Relaxed structures from a DFT study of CH3NH2 adsorbed on Al/Rh-terminated RhAl(110)

They can include metastable forms and reference structures, such as a clean host or a free molecule. Learned potentials proposed many of the starting structures, and made any amorphous part.

A slab (Al32CH5NRh32), relaxed in rev-vdW-DF2 with the first 32 atoms held:
71
Lattice="10.3569 0 0 -3.4523 9.7646 0 0 0 25" pbc="T T F"
Rh 0.863 1.221 6
Al 3.452 1.221 6
Rh 6.042 1.221 6
Al 8.631 1.221 6
Al 0 3.662 6
Rh 2.589 3.662 6
Al 5.178 3.662 6
Rh 7.768 3.662 6
Rh -0.863 6.103 6
Al 1.726 6.103 6
Rh 4.315 6.103 6
Al 6.905 6.103 6
Al -1.726 8.544 6
Rh 0.863 8.544 6
Al 3.452 8.544 6
Rh 6.042 8.544 6
Al 0 0 8.114
Rh 2.589 0 8.114
Al 5.178 0 8.114
Rh 7.768 0 8.114
Rh -0.863 2.441 8.114
Al 1.726 2.441 8.114
Rh 4.315 2.441 8.114
Al 6.905 2.441 8.114
Al -1.726 4.882 8.114
Rh 0.863 4.882 8.114
Al 3.452 4.882 8.114
Rh 6.042 4.882 8.114
Rh -2.589 7.324 8.114
Al 0 7.324 8.114
Rh 2.589 7.324 8.114
Al 5.179 7.324 8.114
Rh 0.866 1.219 10.185
Al 3.452 1.218 10.247
Rh 6.044 1.222 10.183
Al 8.635 1.227 10.249
Al -0.003 3.656 10.248
Rh 2.588 3.659 10.184
Al 5.179 3.664 10.247
Rh 7.766 3.663 10.184
Rh -0.865 6.1 10.181
Rh 4.285 6.124 10.2
Al 6.903 6.101 10.246
Al -1.724 8.547 10.247
Rh 0.893 8.523 10.198
Rh 6.042 8.547 10.182
Al 1.724 6.099 10.278
Al 3.454 8.547 10.278
Rh 6.036 4.887 12.247
Rh -0.853 9.759 12.25
Rh 7.784 0.021 12.259
Rh -0.862 2.442 12.259
Rh 4.317 2.439 12.256
Rh 0.849 4.861 12.259
Rh 7.764 7.324 12.253
Al 5.18 0.025 12.379
Al 6.913 2.458 12.448
Al 3.457 4.85 12.386
Al -0.034 7.316 12.368
Rh 2.593 7.312 12.403
Al 5.202 7.329 12.376
Al 0.016 0.013 12.451
Al 1.721 2.426 12.456
Al 8.62 4.871 12.452
N 2.435 7.274 14.641
H 1.973 6.379 14.835
H 1.757 7.999 14.892
H 4.354 6.618 15.238
H 4.117 8.383 15.268
C 3.643 7.417 15.487
H 3.395 7.36 16.559

A slab (Al32CH5NRh32), relaxed in rev-vdW-DF2 with the first 32 atoms held:
71
Lattice="10.3569 0 0 -3.4523 9.7646 0 0 0 25" pbc="T T F"
Rh 0.863 1.221 6
Al 3.452 1.221 6
Rh 6.042 1.221 6
Al 8.631 1.221 6
Al 0 3.662 6
Rh 2.589 3.662 6
Al 5.178 3.662 6
Rh 7.768 3.662 6
Rh -0.863 6.103 6
Al 1.726 6.103 6
Rh 4.315 6.103 6
Al 6.905 6.103 6
Al -1.726 8.544 6
Rh 0.863 8.544 6
Al 3.452 8.544 6
Rh 6.042 8.544 6
Al 0 0 8.114
Rh 2.589 0 8.114
Al 5.178 0 8.114
Rh 7.768 0 8.114
Rh -0.863 2.441 8.114
Al 1.726 2.441 8.114
Rh 4.315 2.441 8.114
Al 6.905 2.441 8.114
Al -1.726 4.882 8.114
Rh 0.863 4.882 8.114
Al 3.452 4.882 8.114
Rh 6.042 4.882 8.114
Rh -2.589 7.324 8.114
Al 0 7.324 8.114
Rh 2.589 7.324 8.114
Al 5.179 7.324 8.114
Rh 0.869 1.216 10.18
Al 3.453 1.22 10.25
Rh 6.042 1.22 10.189
Al 8.629 1.22 10.242
Al -0.003 3.664 10.248
Rh 2.595 3.658 10.18
Al 5.179 3.66 10.242
Rh 7.771 3.668 10.198
Rh -0.868 6.097 10.198
Al 1.726 6.105 10.242
Rh 4.309 6.106 10.181
Al 6.906 6.102 10.248
Al -1.724 8.544 10.242
Rh 0.864 8.544 10.189
Rh 6.037 8.549 10.181
Al 3.451 8.545 10.251
Rh 9.495 2.432 12.237
Rh 0.872 4.884 12.236
Rh 6.035 4.88 12.24
Rh -2.59 7.331 12.24
Rh 2.587 0 12.254
Rh 7.77 0.002 12.255
Rh 4.314 2.443 12.254
Rh 2.588 7.321 12.255
Al 0.001 0.002 12.436
Al 5.179 0 12.438
Al 1.723 2.443 12.425
Al 6.907 2.446 12.423
Al 3.45 4.881 12.436
Al -0.005 7.319 12.423
Al 5.178 7.324 12.417
Al 8.624 4.887 12.679
N -1.585 4.784 14.756
H 8.794 3.777 14.969
H -0.642 5.135 14.973
H 6.756 5.076 15.3
H 7.753 6.545 15.306
C 7.743 5.479 15.57
H 7.921 5.353 16.647

A slab (Al32CH5NRh32), relaxed in rev-vdW-DF2 with the first 32 atoms held:
71
Lattice="10.3569 0 0 -3.4523 9.7646 0 0 0 25" pbc="T T F"
Rh 0.863 1.221 6
Al 3.452 1.221 6
Rh 6.042 1.221 6
Al 8.631 1.221 6
Al 0 3.662 6
Rh 2.589 3.662 6
Al 5.178 3.662 6
Rh 7.768 3.662 6
Rh -0.863 6.103 6
Al 1.726 6.103 6
Rh 4.315 6.103 6
Al 6.905 6.103 6
Al -1.726 8.544 6
Rh 0.863 8.544 6
Al 3.452 8.544 6
Rh 6.042 8.544 6
Al 0 0 8.114
Rh 2.589 0 8.114
Al 5.178 0 8.114
Rh 7.768 0 8.114
Rh -0.863 2.441 8.114
Al 1.726 2.441 8.114
Rh 4.315 2.441 8.114
Al 6.905 2.441 8.114
Al -1.726 4.882 8.114
Rh 0.863 4.882 8.114
Al 3.452 4.882 8.114
Rh 6.042 4.882 8.114
Rh -2.589 7.324 8.114
Al 0 7.324 8.114
Rh 2.589 7.324 8.114
Al 5.179 7.324 8.114
Rh 0.868 1.216 10.181
Rh 6.041 1.22 10.188
Al 8.63 1.22 10.242
Al -0.002 3.664 10.249
Rh 2.594 3.658 10.181
Al 5.179 3.661 10.242
Rh 7.771 3.667 10.195
Rh -0.868 6.096 10.198
Al 1.725 6.105 10.242
Rh 4.31 6.106 10.181
Al 6.907 6.101 10.249
Al -1.724 8.544 10.242
Rh 0.864 8.545 10.189
Al 3.452 8.544 10.25
Rh 6.037 8.547 10.181
Al 3.453 1.22 10.25
Rh 9.494 2.437 12.239
Rh 0.869 4.884 12.24
Rh 6.037 4.88 12.239
Rh -2.589 7.33 12.24
Rh 2.587 0.001 12.255
Rh 7.77 0.001 12.254
Rh 4.316 2.444 12.254
Rh 2.591 7.322 12.255
Al 5.179 0.001 12.439
Al 1.724 2.444 12.426
Al 6.908 2.445 12.414
Al 3.452 4.883 12.437
Al -0.002 7.321 12.417
Al 5.182 7.322 12.425
Al -3.452 9.764 12.438
Al 8.624 4.87 12.69
N -1.642 5.022 14.776
H -0.636 5.048 14.99
H -2.01 5.96 14.982
H 8.445 3.011 15.35
H 6.963 3.998 15.348
C 8.032 3.997 15.603
H 8.159 4.191 16.677

A slab (Al32CH5NRh32), relaxed in rev-vdW-DF2 with the first 32 atoms held:
71
Lattice="10.3569 0 0 -3.4523 9.7646 0 0 0 25" pbc="T T F"
Rh 0.863 1.221 6
Al 3.452 1.221 6
Rh 6.042 1.221 6
Al 8.631 1.221 6
Al 0 3.662 6
Rh 2.589 3.662 6
Al 5.178 3.662 6
Rh 7.768 3.662 6
Rh -0.863 6.103 6
Al 1.726 6.103 6
Rh 4.315 6.103 6
Al 6.905 6.103 6
Al -1.726 8.544 6
Rh 0.863 8.544 6
Al 3.452 8.544 6
Rh 6.042 8.544 6
Al 0 0 8.114
Rh 2.589 0 8.114
Al 5.178 0 8.114
Rh 7.768 0 8.114
Rh -0.863 2.441 8.114
Al 1.726 2.441 8.114
Rh 4.315 2.441 8.114
Al 6.905 2.441 8.114
Al -1.726 4.882 8.114
Rh 0.863 4.882 8.114
Al 3.452 4.882 8.114
Rh 6.042 4.882 8.114
Rh -2.589 7.324 8.114
Al 0 7.324 8.114
Rh 2.589 7.324 8.114
Al 5.179 7.324 8.114
Rh 0.868 1.217 10.181
Al 3.452 1.22 10.25
Rh 6.041 1.22 10.188
Al 8.63 1.221 10.242
Al -0.003 3.664 10.249
Rh 2.594 3.659 10.181
Al 5.178 3.661 10.242
Rh 7.771 3.667 10.195
Rh -0.868 6.096 10.198
Al 1.725 6.105 10.242
Rh 4.309 6.106 10.181
Al 6.907 6.101 10.249
Al -1.724 8.544 10.242
Rh 0.864 8.545 10.189
Al 3.452 8.544 10.25
Rh 6.037 8.548 10.181
Rh 9.493 2.438 12.24
Rh 0.869 4.884 12.24
Rh 6.037 4.881 12.239
Rh -2.59 7.331 12.239
Rh 2.587 0.001 12.255
Rh 7.77 0.001 12.254
Rh 4.315 2.444 12.254
Rh 2.591 7.322 12.255
Al 0 0 12.438
Al 5.179 0.002 12.439
Al 1.724 2.444 12.426
Al 6.908 2.446 12.414
Al 3.451 4.883 12.437
Al -0.002 7.321 12.417
Al 5.181 7.323 12.425
Al 8.623 4.872 12.69
N -1.643 5.026 14.776
H -0.639 4.994 14.998
H -1.956 5.986 14.974
H 6.899 4.11 15.333
H 8.322 3.04 15.366
C 7.963 4.051 15.603
H 8.087 4.247 16.677

A slab (Al32CH5NRh32), relaxed in rev-vdW-DF2 with the first 32 atoms held:
71
Lattice="10.3569 0 0 -3.4523 9.7646 0 0 0 25" pbc="T T F"
Rh 0.863 1.221 6
Al 3.452 1.221 6
Rh 6.042 1.221 6
Al 8.631 1.221 6
Al 0 3.662 6
Rh 2.589 3.662 6
Al 5.178 3.662 6
Rh 7.768 3.662 6
Rh -0.863 6.103 6
Al 1.726 6.103 6
Rh 4.315 6.103 6
Al 6.905 6.103 6
Al -1.726 8.544 6
Rh 0.863 8.544 6
Al 3.452 8.544 6
Rh 6.042 8.544 6
Al 0 0 8.114
Rh 2.589 0 8.114
Al 5.178 0 8.114
Rh 7.768 0 8.114
Rh -0.863 2.441 8.114
Al 1.726 2.441 8.114
Rh 4.315 2.441 8.114
Al 6.905 2.441 8.114
Al -1.726 4.882 8.114
Rh 0.863 4.882 8.114
Al 3.452 4.882 8.114
Rh 6.042 4.882 8.114
Rh -2.589 7.324 8.114
Al 0 7.324 8.114
Rh 2.589 7.324 8.114
Al 5.179 7.324 8.114
Rh 0.866 1.222 10.182
Al 3.457 1.227 10.249
Rh 6.045 1.219 10.185
Al 8.63 1.218 10.247
Al 0.001 3.664 10.247
Rh 2.587 3.663 10.184
Al 5.175 3.656 10.248
Rh 7.767 3.659 10.184
Rh -0.894 6.124 10.2
Al 1.724 6.101 10.246
Rh 4.314 6.1 10.181
Rh 0.864 8.547 10.182
Al 3.454 8.547 10.246
Rh 6.071 8.524 10.197
Al 6.903 6.099 10.278
Al -1.725 8.547 10.279
Rh 0.858 4.887 12.248
Rh 4.325 9.759 12.25
Rh 2.606 0.021 12.259
Rh -0.861 2.439 12.255
Rh 4.317 2.442 12.259
Rh 6.027 4.861 12.259
Rh 2.585 7.324 12.253
Al 0.001 0.025 12.378
Al 1.735 2.458 12.448
Al 8.635 4.85 12.386
Rh -2.585 7.311 12.403
Al 0.023 7.33 12.376
Al 5.144 7.316 12.368
Al 5.195 0.013 12.451
Al 6.899 2.426 12.456
Al 3.442 4.871 12.452
N 7.61 7.275 14.641
H 7.116 6.396 14.83
H 6.957 8.023 14.895
H -0.851 6.551 15.232
H -1.031 8.322 15.279
C -1.536 7.371 15.489
H -1.786 7.312 16.56
